Relaxed structures: Pnma NiGe(101) on C2/m As2Te3(100)

3 cells of NiGe(101) on 2 of As2Te3(100), with [10-1] along [010]; the film is strained by +2.5% and −2.5% in the plane and +0.5% along its normal. The learned potential PET-MAD placed the film on the substrate, for up to three pairs of terminations. DFT then relaxed up to 6 Å on each side of the interface, with the rest of the substrate held and the rest of the film rigid, and the same atoms of each slab alone.

The interface (32 As, 36 Ge, 36 Ni and 48 Te atoms), relaxed in r2SCAN+rVV10:
152
Lattice="8.0433 0 0 0 10.0225 0 0 0 53.76" pbc="T T F"
Te 2.009 5.13 6.679
Te 6.031 5.13 6.679
As -0.001 6.503 7.879
As 4.021 6.503 7.879
Te 4.013 1.828 8.093
Te 8.034 1.828 8.093
As 2.002 3.485 9.219
As 6.023 3.485 9.219
Te 2.004 8.779 9.527
Te 6.026 8.779 9.527
Te 4.019 5.363 10.243
Te 8.041 5.363 10.243
As 4.012 0.605 10.554
As 8.034 0.605 10.554
Te 2.004 2.265 11.674
Te 6.026 2.265 11.674
As 2.011 7.554 11.849
As 6.032 7.554 11.849
Te 0 8.959 13.056
Te 4.022 8.959 13.056
Te 0 4.615 14.048
Te 4.022 4.615 14.048
As 2.011 6.02 15.255
As 6.032 6.02 15.255
Te 2.011 1.298 15.431
Te 6.032 1.298 15.431
As 0 2.949 16.54
As 4.022 2.949 16.54
Te 0 8.182 16.81
Te 4.022 8.182 16.81
Te 2.011 4.8 17.598
Te 6.032 4.8 17.598
As 2.011 0.011 17.867
As 6.032 0.011 17.867
Te 0 1.662 18.976
Te 4.022 1.662 18.976
As 0 6.962 19.152
As 4.022 6.962 19.152
Te 2.011 8.367 20.359
Te 6.032 8.367 20.359
Te 2.011 4.023 21.351
Te 6.032 4.023 21.351
As 0 5.428 22.558
As 4.022 5.428 22.558
Te 0 0.706 22.734
Te 4.022 0.706 22.734
As 2.011 2.357 23.843
As 6.032 2.357 23.843
Te 2.011 7.59 24.113
Te 6.032 7.59 24.113
Te 0 4.208 24.9
Te 4.022 4.208 24.9
As 0 9.442 25.17
As 4.022 9.442 25.17
Te 2.011 1.07 26.279
Te 6.032 1.07 26.279
As 2.011 6.37 26.455
As 6.032 6.37 26.455
Te 0 7.775 27.662
Te 4.022 7.775 27.662
Te 0 3.431 28.654
Te 4.022 3.431 28.654
As 2.01 4.824 29.845
Te 2.017 0.148 29.878
Te 6.008 0.061 29.986
As 6.058 4.928 29.972
As 0.005 1.806 31.068
As 4.051 1.776 31.085
Te 4.019 6.869 31.296
Te 8.006 6.905 31.289
Te 6.036 3.499 32.228
Te 1.991 3.55 32.208
As 6.046 8.754 32.29
As 2.015 8.979 32.269
Te 0 0.444 33.47
Te 3.991 0.425 33.537
As 4.002 5.564 33.551
As 0.053 5.577 33.704
Te 2.003 7.19 34.721
Te 6.07 6.756 35.173
Ge 0.497 1.829 36.29
Ge 0.654 4.676 36.33
Ge 0.472 9.02 36.387
Ge 4.182 1.748 36.655
Ge 3.867 4.939 37.014
Ge 3.788 8.566 37.012
Ni 2.281 0.395 37.13
Ni 2.327 3.105 37.105
Ni 6.259 5.073 37.095
Ni 2.253 6.643 37.097
Ni 6.227 8.508 37.102
Ni 6.391 1.75 37.223
Ni 4.561 6.794 38.533
Ni 4.617 0.18 38.559
Ni 4.641 3.35 38.579
Ni 0.616 5.113 38.62
Ge 6.923 6.791 38.626
Ni 0.639 8.436 38.646
Ge 6.95 0.079 38.738
Ni 0.62 1.781 38.709
Ge 6.953 3.461 38.713
Ge 2.245 0.113 39.392
Ge 2.268 3.425 39.371
Ge 2.233 6.77 39.365
Ge 4.351 5.115 40.215
Ge 4.338 8.458 40.213
Ge 4.367 1.759 40.282
Ge 7.643 1.77 40.907
Ge 7.664 5.126 40.871
Ge 7.676 8.432 40.876
Ni 5.957 0.05 41.023
Ni 5.953 3.472 41.017
Ni 1.961 5.108 41.03
Ni 5.955 6.792 41.002
Ni 1.969 8.435 41.04
Ni 1.95 1.78 41.054
Ni 0.245 0.1 42.528
Ni 0.245 3.441 42.528
Ni 0.245 6.782 42.528
Ni 4.295 1.769 42.579
Ni 4.295 5.11 42.579
Ni 4.295 8.451 42.579
Ge 2.586 0.098 42.678
Ge 2.586 3.439 42.678
Ge 2.586 6.779 42.678
Ge 5.901 0.099 43.333
Ge 5.901 3.44 43.333
Ge 5.901 6.781 43.333
Ge 7.995 1.771 44.207
Ge 7.995 5.112 44.207
Ge 7.995 8.452 44.207
Ni 1.561 0.101 44.887
Ge 3.29 1.77 44.865
Ni 1.561 3.442 44.887
Ge 3.29 5.11 44.865
Ni 1.561 6.782 44.887
Ge 3.29 8.451 44.865
Ni 5.653 1.77 45.016
Ni 5.653 5.111 45.016
Ni 5.653 8.452 45.016
Ni 3.959 0.099 46.339
Ni 3.959 3.44 46.339
Ni 3.959 6.781 46.339
Ni 0.005 1.77 46.498
Ni 0.005 5.11 46.498
Ni 0.005 8.451 46.498
Ge 6.308 0.099 46.669
Ge 6.308 3.439 46.669
Ge 6.308 6.78 46.669
Ge 1.711 0.095 47.223
Ge 1.711 3.436 47.223
Ge 1.711 6.777 47.223

The strained slab of Pnma NiGe(101) alone (36 Ge and 36 Ni atoms), relaxed in r2SCAN+rVV10:
72
Lattice="8.0433 0 0 0 10.0225 0 0 0 24" pbc="T T F"
Ge 0.449 1.789 6.558
Ge 0.449 5.13 6.558
Ge 0.449 8.47 6.558
Ge 3.873 1.789 7.08
Ge 3.873 5.13 7.08
Ge 3.873 8.471 7.08
Ni 2.141 0.119 7.287
Ni 2.141 3.46 7.287
Ni 2.141 6.801 7.287
Ni 6.221 1.79 7.444
Ni 6.221 5.131 7.444
Ni 6.221 8.472 7.444
Ni 4.55 0.119 8.759
Ni 4.55 3.46 8.759
Ni 4.55 6.801 8.759
Ge 6.904 0.119 8.89
Ni 0.586 1.79 8.915
Ge 6.904 3.46 8.89
Ni 0.586 5.131 8.915
Ge 6.904 6.801 8.89
Ni 0.586 8.472 8.915
Ge 2.208 0.119 9.564
Ge 2.208 3.46 9.564
Ge 2.208 6.801 9.564
Ge 4.298 1.79 10.439
Ge 4.298 5.13 10.439
Ge 4.298 8.471 10.439
Ge 7.602 1.79 11.108
Ge 7.602 5.131 11.108
Ge 7.602 8.472 11.108
Ni 5.897 0.12 11.224
Ni 1.905 1.789 11.248
Ni 5.897 3.46 11.224
Ni 1.905 5.13 11.248
Ni 5.897 6.801 11.224
Ni 1.905 8.471 11.248
Ni 0.159 0.12 12.74
Ni 0.159 3.461 12.74
Ni 0.159 6.802 12.74
Ni 4.209 1.789 12.791
Ni 4.209 5.13 12.791
Ni 4.209 8.471 12.791
Ge 2.501 0.118 12.889
Ge 2.501 3.459 12.889
Ge 2.501 6.8 12.889
Ge 5.816 0.119 13.545
Ge 5.816 3.46 13.545
Ge 5.816 6.801 13.545
Ge 7.909 1.791 14.419
Ge 7.909 5.132 14.419
Ge 7.909 8.473 14.419
Ni 1.475 0.121 15.099
Ge 3.204 1.79 15.077
Ni 1.475 3.462 15.099
Ge 3.204 5.13 15.077
Ni 1.475 6.802 15.099
Ge 3.204 8.471 15.077
Ni 5.567 1.79 15.228
Ni 5.567 5.131 15.228
Ni 5.567 8.472 15.228
Ni 3.873 0.119 16.551
Ni 3.873 3.46 16.551
Ni 3.873 6.801 16.551
Ni 7.962 1.79 16.71
Ni 7.962 5.13 16.71
Ni 7.962 8.471 16.71
Ge 6.222 0.119 16.881
Ge 6.222 3.46 16.881
Ge 6.222 6.8 16.881
Ge 1.625 0.115 17.435
Ge 1.625 3.456 17.435
Ge 1.625 6.797 17.435

The interface (32 As, 36 Ge, 36 Ni and 48 Te atoms), relaxed in r2SCAN+rVV10:
152
Lattice="8.0433 0 0 0 10.0225 0 0 0 53.76" pbc="T T F"
Te 2.009 5.13 6.73
Te 6.031 5.13 6.73
As -0.001 6.503 7.93
As 4.021 6.503 7.93
Te 4.013 1.828 8.144
Te 8.034 1.828 8.144
As 2.002 3.485 9.27
As 6.023 3.485 9.27
Te 2.004 8.779 9.578
Te 6.026 8.779 9.578
Te 4.019 5.363 10.294
Te 8.041 5.363 10.294
As 4.012 0.605 10.605
As 8.034 0.605 10.605
Te 2.004 2.265 11.725
Te 6.026 2.265 11.725
As 2.011 7.554 11.9
As 6.032 7.554 11.9
Te 0 8.959 13.107
Te 4.022 8.959 13.107
Te 0 4.615 14.099
Te 4.022 4.615 14.099
As 2.011 6.02 15.306
As 6.032 6.02 15.306
Te 2.011 1.298 15.482
Te 6.032 1.298 15.482
As 0 2.949 16.591
As 4.022 2.949 16.591
Te 0 8.182 16.861
Te 4.022 8.182 16.861
Te 2.011 4.8 17.648
Te 6.032 4.8 17.648
As 2.011 0.011 17.918
As 6.032 0.011 17.918
Te 0 1.662 19.027
Te 4.022 1.662 19.027
As 0 6.962 19.203
As 4.022 6.962 19.203
Te 2.011 8.367 20.41
Te 6.032 8.367 20.41
Te 2.011 4.023 21.402
Te 6.032 4.023 21.402
As 0 5.428 22.609
As 4.022 5.428 22.609
Te 0 0.706 22.785
Te 4.022 0.706 22.785
As 2.011 2.357 23.894
As 6.032 2.357 23.894
Te 2.011 7.59 24.164
Te 6.032 7.59 24.164
Te 0 4.208 24.951
Te 4.022 4.208 24.951
As 0 9.442 25.221
As 4.022 9.442 25.221
Te 2.011 1.07 26.33
Te 6.032 1.07 26.33
As 2.011 6.37 26.506
As 6.032 6.37 26.506
Te 0 7.775 27.713
Te 4.022 7.775 27.713
Te 0 3.431 28.704
Te 4.022 3.431 28.704
Te 2.029 0.189 29.893
As 2.009 4.829 29.898
Te 6.035 0.094 30.035
As 6.032 4.872 29.961
As 0.017 1.772 31.117
As 4.019 1.797 31.148
Te 4.045 6.941 31.288
Te 0.012 6.97 31.304
Te 2.014 3.545 32.248
Te 6.054 3.518 32.246
As 2.033 8.942 32.276
As 6.035 8.894 32.4
As 4.02 5.626 33.543
Te 0.029 0.436 33.57
Te 4.022 0.446 33.614
As 0.06 5.698 33.576
Te 2.082 7.175 34.602
Te 6.017 6.954 35.024
Ge 0.173 2 36.759
Ni 5.958 2.002 36.893
Ni 5.986 5.36 36.923
Ni 5.975 8.63 36.891
Ni 1.935 0.475 36.995
Ni 1.935 3.508 37.005
Ge 0.268 5.177 36.979
Ni 1.941 6.945 36.988
Ge 0.279 8.781 36.962
Ge 3.683 2 37.284
Ge 3.598 5.233 37.407
Ge 3.577 8.731 37.402
Ge 5.637 0.325 38.404
Ge 5.64 3.649 38.434
Ge 5.614 7.008 38.504
Ge 0.921 0.358 39.089
Ge 0.915 3.607 39.104
Ge 0.901 7.005 39.07
Ni 3.287 0.377 39.241
Ni 7.258 5.319 39.242
Ni 3.263 6.993 39.199
Ni 7.261 8.689 39.237
Ni 7.258 1.975 39.266
Ni 3.28 3.595 39.261
Ni 1.534 5.322 40.723
Ni 1.538 8.68 40.727
Ni 5.6 0.297 40.761
Ni 1.557 1.984 40.751
Ni 5.6 3.667 40.779
Ge 3.871 5.323 40.848
Ni 5.593 7.003 40.807
Ge 3.869 8.673 40.84
Ge 3.904 1.98 40.901
Ge 7.197 1.983 41.547
Ge 7.2 5.325 41.544
Ge 7.204 8.671 41.543
Ge 1.252 0.317 42.397
Ge 1.252 3.658 42.397
Ge 1.252 6.998 42.397
Ge 4.577 0.316 43.083
Ni 2.862 1.988 43.141
Ge 4.577 3.657 43.083
Ni 2.862 5.329 43.141
Ge 4.577 6.998 43.083
Ni 2.862 8.67 43.141
Ni 6.914 0.315 43.201
Ni 6.914 3.656 43.201
Ni 6.914 6.997 43.201
Ni 1.161 0.317 44.683
Ni 5.158 1.988 44.687
Ni 1.161 3.657 44.683
Ni 5.158 5.329 44.687
Ni 1.161 6.998 44.683
Ni 5.158 8.67 44.687
Ge 7.529 1.986 44.856
Ge 7.529 5.327 44.856
Ge 7.529 8.668 44.856
Ge 2.797 1.988 45.461
Ge 2.797 5.328 45.461
Ge 2.797 8.669 45.461
Ge 4.833 0.317 46.542
Ge 4.833 3.658 46.542
Ge 4.833 6.999 46.542
Ni 6.524 1.988 46.934
Ni 6.524 5.329 46.934
Ni 6.524 8.67 46.934
Ni 2.495 0.318 46.978
Ni 2.495 3.659 46.978
Ni 2.495 7 46.978
Ge 0.172 0.319 47.1
Ge 0.172 3.66 47.1
Ge 0.172 7.001 47.1

The strained slab of Pnma NiGe(101) alone (36 Ge and 36 Ni atoms), relaxed in r2SCAN+rVV10:
72
Lattice="8.0433 0 0 0 10.0225 0 0 0 24" pbc="T T F"
Ge 0.217 1.986 6.882
Ge 0.216 5.327 6.881
Ge 0.217 8.667 6.882
Ni 1.912 0.315 7.014
Ni 5.949 1.987 6.99
Ni 1.912 3.658 7.014
Ni 5.949 5.327 6.99
Ni 1.912 6.995 7.014
Ni 5.949 8.666 6.99
Ge 3.603 1.987 7.404
Ge 3.604 5.327 7.405
Ge 3.603 8.667 7.404
Ge 5.608 0.315 8.479
Ge 5.608 3.656 8.481
Ge 5.608 6.997 8.481
Ge 0.902 0.316 9.091
Ge 0.902 3.656 9.091
Ge 0.902 6.997 9.091
Ni 3.257 0.316 9.28
Ni 7.27 1.985 9.284
Ni 3.257 3.656 9.28
Ni 7.27 5.327 9.284
Ni 3.257 6.997 9.28
Ni 7.27 8.668 9.283
Ni 5.599 0.315 10.82
Ni 1.543 1.986 10.767
Ni 5.599 3.655 10.821
Ni 1.543 5.327 10.767
Ni 5.599 6.997 10.821
Ni 1.543 8.668 10.767
Ge 3.88 1.986 10.893
Ge 3.88 5.326 10.893
Ge 3.88 8.668 10.893
Ge 7.205 1.985 11.569
Ge 7.204 5.326 11.569
Ge 7.204 8.667 11.569
Ge 1.248 0.316 12.426
Ge 1.248 3.656 12.426
Ge 1.248 6.997 12.426
Ge 4.573 0.315 13.111
Ge 4.573 3.656 13.111
Ge 4.573 6.997 13.111
Ni 6.91 0.314 13.23
Ni 2.858 1.987 13.17
Ni 6.91 3.655 13.23
Ni 2.858 5.328 13.17
Ni 6.91 6.996 13.23
Ni 2.858 8.669 13.17
Ni 1.156 0.315 14.711
Ni 5.154 1.987 14.716
Ni 1.156 3.656 14.711
Ni 5.154 5.328 14.716
Ni 1.156 6.997 14.711
Ni 5.154 8.668 14.716
Ge 7.525 1.985 14.884
Ge 7.525 5.326 14.884
Ge 7.525 8.667 14.884
Ge 2.792 1.986 15.489
Ge 2.792 5.327 15.489
Ge 2.792 8.668 15.489
Ge 4.829 0.316 16.571
Ge 4.829 3.657 16.571
Ge 4.829 6.998 16.571
Ni 2.491 0.317 17.006
Ni 6.52 1.987 16.963
Ni 2.491 3.658 17.006
Ni 6.52 5.328 16.963
Ni 2.491 6.999 17.006
Ni 6.52 8.668 16.963
Ge 0.167 0.318 17.129
Ge 0.167 3.659 17.129
Ge 0.167 7 17.129
